Relaxed surfaces of HfTa2N (P4/nmm)

Miller indices refer to the conventional cell with roughly a = 3.3 Å, c = 11.3 Å. A slab's termination, or an adsorbate's site, needn't be the most stable one. Unless it was free, the lattice is the bulk crystal's, which may come from another functional.

A (110) slab (8 Hf, 8 N and 16 Ta atoms), relaxed in r2SCAN:
32
Lattice="4.6522 0 0 0 11.1681 0 0 0 21.9783" pbc="T T F"
N 2.326 1.068 7.538
Ta 0 4.803 7.509
Ta 2.326 6.365 7.509
N 0 10.1 7.538
Ta 2.326 3.156 7.555
Ta 0 8.012 7.555
Hf 0 1.086 7.71
Hf 2.326 10.082 7.71
Ta 0 3.251 9.749
Ta 2.326 7.917 9.749
N 0 0.999 9.824
Ta 2.326 4.77 9.828
Ta 0 6.398 9.828
N 2.326 10.169 9.824
Hf 2.326 1.253 9.925
Hf 0 9.915 9.925
Hf 0 1.253 12.053
Hf 2.326 9.915 12.053
N 2.326 0.999 12.154
Ta 2.326 3.251 12.23
Ta 0 4.77 12.15
Ta 2.326 6.398 12.15
Ta 0 7.917 12.23
N 0 10.169 12.154
Hf 2.326 1.086 14.268
Hf 0 10.082 14.268
N 0 1.068 14.44
Ta 0 3.156 14.423
Ta 2.326 8.012 14.423
N 2.326 10.1 14.44
Ta 2.326 4.803 14.469
Ta 0 6.365 14.469

A (110) slab with H added as an adsorbate (1 H, 16 Hf, 16 N and 32 Ta atoms), relaxed in r2SCAN with the first 32 atoms held:
65
Lattice="9.3044 0 0 0 11.1681 0 0 0 21.9783" pbc="T T F"
N 2.326 1.068 6.288
N 6.978 1.068 6.288
Ta 2.326 3.156 6.305
Ta 6.978 3.156 6.305
Ta 0 4.803 6.259
Ta 4.652 4.803 6.259
Ta 2.326 6.365 6.259
Ta 6.978 6.365 6.259
Ta 0 8.012 6.305
Ta 4.652 8.012 6.305
N 0 10.1 6.288
N 4.652 10.1 6.288
Hf 0 1.086 6.46
Hf 4.652 1.086 6.46
Hf 2.326 10.082 6.46
Hf 6.978 10.082 6.46
Ta 0 3.251 8.499
Ta 4.652 3.251 8.499
Ta 2.326 7.917 8.499
Ta 6.978 7.917 8.499
N 0 0.999 8.574
N 4.652 0.999 8.574
Ta 2.326 4.77 8.578
Ta 6.978 4.77 8.578
Ta 0 6.398 8.578
Ta 4.652 6.398 8.578
N 2.326 10.169 8.574
N 6.978 10.169 8.574
Hf 2.326 1.253 8.675
Hf 6.978 1.253 8.675
Hf 0 9.915 8.675
Hf 4.652 9.915 8.675
Hf 4.656 1.257 10.806
Hf 9.301 1.262 10.81
Hf 2.325 9.917 10.805
Hf 6.979 9.911 10.807
N 2.324 1.001 10.907
N 6.98 0.997 10.904
Ta 4.654 4.775 10.901
Ta 9.301 4.755 10.916
Ta 2.324 6.39 10.901
Ta 6.98 6.396 10.909
N -0.001 10.172 10.901
N 4.654 10.171 10.904
Ta 2.332 3.252 10.974
Ta 6.97 3.254 10.977
Ta 0 7.919 10.973
Ta 4.646 7.918 10.991
Hf 2.34 1.091 13.024
Hf 6.975 1.096 13.022
Hf 4.659 10.076 13.023
Hf 9.302 10.084 13.017
N 4.655 1.064 13.191
N 9.299 1.073 13.17
Ta 0.016 3.154 13.224
Ta 4.656 3.16 13.178
Ta 2.351 4.784 13.214
Ta 6.937 4.783 13.225
Ta 0 6.37 13.248
Ta 4.661 6.379 13.243
Ta 2.333 8.03 13.163
Ta 6.977 8.018 13.173
N 2.326 10.107 13.191
N 6.985 10.106 13.188
H 0.626 4.708 14.296

A (110) slab with H added as an adsorbate (1 H, 16 Hf, 16 N and 32 Ta atoms), relaxed in r2SCAN with the first 32 atoms held:
65
Lattice="9.3044 0 0 0 11.1681 0 0 0 21.9783" pbc="T T F"
N 2.326 1.068 6.288
N 6.978 1.068 6.288
Ta 2.326 3.156 6.305
Ta 6.978 3.156 6.305
Ta 0 4.803 6.259
Ta 4.652 4.803 6.259
Ta 2.326 6.365 6.259
Ta 6.978 6.365 6.259
Ta 0 8.012 6.305
Ta 4.652 8.012 6.305
N 0 10.1 6.288
N 4.652 10.1 6.288
Hf 0 1.086 6.46
Hf 4.652 1.086 6.46
Hf 2.326 10.082 6.46
Hf 6.978 10.082 6.46
Ta 0 3.251 8.499
Ta 4.652 3.251 8.499
Ta 2.326 7.917 8.499
Ta 6.978 7.917 8.499
N 0 0.999 8.574
N 4.652 0.999 8.574
Ta 2.326 4.77 8.578
Ta 6.978 4.77 8.578
Ta 0 6.398 8.578
Ta 4.652 6.398 8.578
N 2.326 10.169 8.574
N 6.978 10.169 8.574
Hf 2.326 1.253 8.675
Hf 6.978 1.253 8.675
Hf 0 9.915 8.675
Hf 4.652 9.915 8.675
Hf 4.659 1.258 10.806
Hf 9.297 1.258 10.806
Hf 2.326 9.928 10.804
Hf 6.978 9.9 10.81
N 2.326 1.006 10.91
N 6.978 0.995 10.901
Ta 2.326 3.241 10.923
Ta 4.654 4.773 10.91
Ta 9.302 4.773 10.91
Ta 2.326 6.368 10.905
Ta 6.978 6.431 10.903
N -0.001 10.169 10.905
N 4.653 10.169 10.905
Ta 6.978 3.258 11.017
Ta 0.018 7.911 10.988
Ta 4.634 7.911 10.988
Hf 2.326 1.12 13.028
Hf 6.978 1.076 13.02
Hf 0.009 10.083 13.023
Hf 4.643 10.083 13.023
N 4.654 1.066 13.182
N 9.303 1.066 13.182
Ta 4.7 3.153 13.185
Ta 9.257 3.153 13.185
Ta 2.326 4.646 13.236
Ta 0.037 6.377 13.24
Ta 4.615 6.377 13.24
Ta 2.326 8.044 13.179
Ta 6.978 7.993 13.196
N 2.326 10.126 13.19
N 6.978 10.084 13.184
Ta 6.978 4.91 13.251
H 2.326 6.397 14.271

A (110) slab with H added as an adsorbate (1 H, 16 Hf, 16 N and 32 Ta atoms), relaxed in r2SCAN with the first 32 atoms held:
65
Lattice="9.3044 0 0 0 11.1681 0 0 0 21.9783" pbc="T T F"
N 2.326 1.068 6.288
N 6.978 1.068 6.288
Ta 2.326 3.156 6.305
Ta 6.978 3.156 6.305
Ta 0 4.803 6.259
Ta 4.652 4.803 6.259
Ta 2.326 6.365 6.259
Ta 6.978 6.365 6.259
Ta 0 8.012 6.305
Ta 4.652 8.012 6.305
N 0 10.1 6.288
N 4.652 10.1 6.288
Hf 0 1.086 6.46
Hf 4.652 1.086 6.46
Hf 2.326 10.082 6.46
Hf 6.978 10.082 6.46
Ta 0 3.251 8.499
Ta 4.652 3.251 8.499
Ta 2.326 7.917 8.499
Ta 6.978 7.917 8.499
N 0 0.999 8.574
N 4.652 0.999 8.574
Ta 2.326 4.77 8.578
Ta 6.978 4.77 8.578
Ta 0 6.398 8.578
Ta 4.652 6.398 8.578
N 2.326 10.169 8.574
N 6.978 10.169 8.574
Hf 2.326 1.253 8.675
Hf 6.978 1.253 8.675
Hf 0 9.915 8.675
Hf 4.652 9.915 8.675
Hf 9.301 1.249 10.806
Hf 4.659 1.275 10.811
Hf 2.333 9.933 10.806
Hf 6.972 9.892 10.814
N 2.325 1.01 10.927
N 6.971 0.993 10.898
Ta 2.308 3.24 10.941
Ta 4.658 4.73 10.901
Ta 0 4.799 10.908
Ta 2.328 6.37 10.891
Ta 6.975 6.429 10.902
N 4.656 10.174 10.899
N 9.302 10.17 10.914
Ta 7.004 3.255 10.995
Ta 0.02 7.925 10.955
Ta 4.626 7.905 11.007
Hf 6.965 1.073 13.012
Hf 0.02 10.074 13.03
Hf 4.642 10.097 13.013
Hf 2.339 1.142 13.059
Ta 9.216 3.143 13.149
Ta 2.373 8.019 13.132
N 4.668 1.055 13.162
N 9.296 1.063 13.19
Ta 4.672 3.172 13.21
Ta 2.28 4.662 13.248
Ta 6.996 4.898 13.243
Ta 4.645 6.263 13.234
Ta 0.038 6.454 13.219
Ta 6.952 7.988 13.204
N 2.329 10.12 13.202
N 6.981 10.086 13.173
H 2.917 2.941 14.173

A (110) slab with N added as an adsorbate (16 Hf, 17 N and 32 Ta atoms), relaxed in r2SCAN with the first 32 atoms held:
65
Lattice="9.3044 0 0 0 11.1681 0 0 0 21.9783" pbc="T T F"
N 2.326 1.068 6.288
N 6.978 1.068 6.288
Ta 2.326 3.156 6.305
Ta 6.978 3.156 6.305
Ta 0 4.803 6.259
Ta 4.652 4.803 6.259
Ta 2.326 6.365 6.259
Ta 6.978 6.365 6.259
Ta 0 8.012 6.305
Ta 4.652 8.012 6.305
N 0 10.1 6.288
N 4.652 10.1 6.288
Hf 0 1.086 6.46
Hf 4.652 1.086 6.46
Hf 2.326 10.082 6.46
Hf 6.978 10.082 6.46
Ta 0 3.251 8.499
Ta 4.652 3.251 8.499
Ta 2.326 7.917 8.499
Ta 6.978 7.917 8.499
N 0 0.999 8.574
N 4.652 0.999 8.574
Ta 2.326 4.77 8.578
Ta 6.978 4.77 8.578
Ta 0 6.398 8.578
Ta 4.652 6.398 8.578
N 2.326 10.169 8.574
N 6.978 10.169 8.574
Hf 2.326 1.253 8.675
Hf 6.978 1.253 8.675
Hf 0 9.915 8.675
Hf 4.652 9.915 8.675
Hf 4.658 1.264 10.803
Hf 9.299 1.264 10.803
Hf 2.326 9.873 10.805
Hf 6.978 9.913 10.801
N 2.326 0.994 10.906
N 6.978 1.002 10.906
Ta 0.01 4.772 10.917
Ta 4.643 4.772 10.917
Ta 6.978 6.35 10.916
Ta 2.326 6.481 10.874
N 0 10.17 10.901
N 4.652 10.17 10.901
Ta 6.978 3.258 10.964
Ta 4.679 7.912 10.957
Ta 9.278 7.912 10.958
Ta 2.326 3.245 11.057
Hf 2.326 1.012 13.007
Hf 6.978 1.119 13.025
Hf 4.684 10.059 13.013
Hf 9.272 10.059 13.013
N 0.005 1.042 13.171
N 4.647 1.041 13.171
Ta 0.137 3.12 13.171
Ta 4.515 3.12 13.172
Ta 4.763 6.41 13.23
Ta 9.193 6.407 13.23
Ta 2.325 7.993 13.221
Ta 6.979 8.023 13.182
N 2.326 10.036 13.187
N 6.978 10.13 13.19
Ta 6.978 4.681 13.267
Ta 2.326 5.144 13.326
N 2.326 3.096 13.381

A (110) slab (16 Hf, 16 N and 32 Ta atoms), relaxed in r2SCAN with the first 32 atoms held:
64
Lattice="9.3044 0 0 0 11.1681 0 0 0 21.9783" pbc="T T F"
N 2.326 1.068 6.288
N 6.978 1.068 6.288
Ta 2.326 3.156 6.305
Ta 6.978 3.156 6.305
Ta 0 4.803 6.259
Ta 4.652 4.803 6.259
Ta 2.326 6.365 6.259
Ta 6.978 6.365 6.259
Ta 0 8.012 6.305
Ta 4.652 8.012 6.305
N 0 10.1 6.288
N 4.652 10.1 6.288
Hf 0 1.086 6.46
Hf 4.652 1.086 6.46
Hf 2.326 10.082 6.46
Hf 6.978 10.082 6.46
Ta 0 3.251 8.499
Ta 4.652 3.251 8.499
Ta 2.326 7.917 8.499
Ta 6.978 7.917 8.499
N 0 0.999 8.574
N 4.652 0.999 8.574
Ta 2.326 4.77 8.578
Ta 6.978 4.77 8.578
Ta 0 6.398 8.578
Ta 4.652 6.398 8.578
N 2.326 10.169 8.574
N 6.978 10.169 8.574
Hf 2.326 1.253 8.675
Hf 6.978 1.253 8.675
Hf 0 9.915 8.675
Hf 4.652 9.915 8.675
Hf 0.009 1.259 10.806
Hf 4.643 1.259 10.806
Hf 2.326 9.899 10.812
Hf 6.978 9.922 10.808
N 2.326 0.994 10.899
N 6.978 1.002 10.913
Ta 6.978 3.242 10.947
Ta 0.002 4.769 10.897
Ta 4.651 4.769 10.897
Ta 2.326 6.425 10.896
Ta 6.978 6.362 10.905
N 0.003 10.172 10.906
N 4.649 10.172 10.906
Ta 2.326 3.259 11.001
Ta 4.671 7.915 10.984
Ta 9.286 7.915 10.985
Hf 2.326 1.078 13.017
Hf 6.978 1.108 13.029
Hf 4.657 10.085 13.022
Hf 9.299 10.085 13.022
N 0.003 1.07 13.184
N 4.649 1.069 13.184
Ta 0.041 3.165 13.182
Ta 4.611 3.164 13.182
Ta 6.978 4.688 13.222
Ta 2.326 4.911 13.232
Ta 9.259 6.347 13.224
Ta 4.698 6.35 13.223
Ta 2.325 7.994 13.193
Ta 6.979 8.031 13.158
N 2.326 10.09 13.179
N 6.978 10.119 13.2
